Relaxed structures from a DFT study of gaseous W(CF3)F5; name: pentafluoro(trifluoromethyl)tungsten

They can include metastable forms and fragments. An ion may have rearranged or come apart. Learned potentials proposed many of the starting structures.

The neutral form of W(CF3)F5 (1 C, 8 F and 1 W atoms, singlet), relaxed in ωB97X-D3(BJ):
10
pbc="F F F"
W -0.633 0.581 0.256
F 0.971 -1.017 -1.724
C 0.918 -0.848 -0.405
F 0.689 -2.045 0.159
F 2.118 -0.403 0.005
F 0.042 1.48 -1.201
F -0.488 2.274 0.975
F 0.179 0 1.793
F -2.223 0.334 1.159
F -1.573 -0.355 -1.019

The cation of W(CF3)F5 (1 C, 8 F and 1 W atoms, charge +1, doublet), relaxed in ωB97X-D3(BJ):
10
pbc="F F F"
W -1.309 0.532 0.638
F 1.916 -0.372 -1.945
C 1.519 -0.66 -0.755
F 0.697 -1.678 -0.725
F 2.478 -0.775 0.1
F 0.73 0.474 -0.316
F -0.78 2.263 0.716
F -0.459 -0.394 1.925
F -2.95 0.465 1.396
F -1.842 0.145 -1.034

The anion of W(CF3)F5 (1 C, 8 F and 1 W atoms, charge -1, doublet), relaxed in ωB97X-D3(BJ):
10
pbc="F F F"
W -0.863 0.223 -0.092
F 1.564 -1.667 -0.179
C 1.288 -0.362 0.135
F 1.783 -0.202 1.403
F 2.138 0.37 -0.655
F -0.589 0.584 -1.952
F -2.67 0.897 -0.261
F -0.201 1.892 0.376
F -1.225 -0.192 1.741
F -1.224 -1.543 -0.518

The neutral form of W(CF3)F4 (1 C, 7 F and 1 W atoms, doublet), relaxed in ωB97X-D3(BJ):
9
pbc="F F F"
W 0.642 0.387 -0.611
F -0.402 -1.682 1.235
C -0.743 -0.472 0.783
F -1.022 0.292 1.842
F -1.873 -0.597 0.041
F 0.1 2.116 -0.081
F 2.257 0.644 0.179
F 1.167 -1.343 -1.15
F -0.125 0.656 -2.238

The cation of W(CF3)F4 (1 C, 7 F and 1 W atoms, charge +1, singlet), relaxed in ωB97X-D3(BJ):
9
pbc="F F F"
W -0.513 -0.553 0.513
F 0.192 -0.03 -1.54
C 0.745 0.842 -0.531
F 2.03 0.724 -0.515
F 0.362 2.055 -0.75
F -1.363 -1.79 -0.465
F 1.068 -1.397 0.702
F -1.685 0.802 0.32
F -0.837 -0.654 2.267

The anion of W(CF3)F4 (1 C, 7 F and 1 W atoms, charge -1, triplet), relaxed in ωB97X-D3(BJ):
9
pbc="F F F"
W 0.638 0.421 -0.696
F -0.259 -1.638 1.254
C -0.684 -0.447 0.738
F -0.932 0.338 1.83
F -1.925 -0.716 0.215
F 0.226 2.266 -0.305
F 1.986 0.409 0.685
F 1.272 -1.275 -1.369
F -0.322 0.642 -2.352
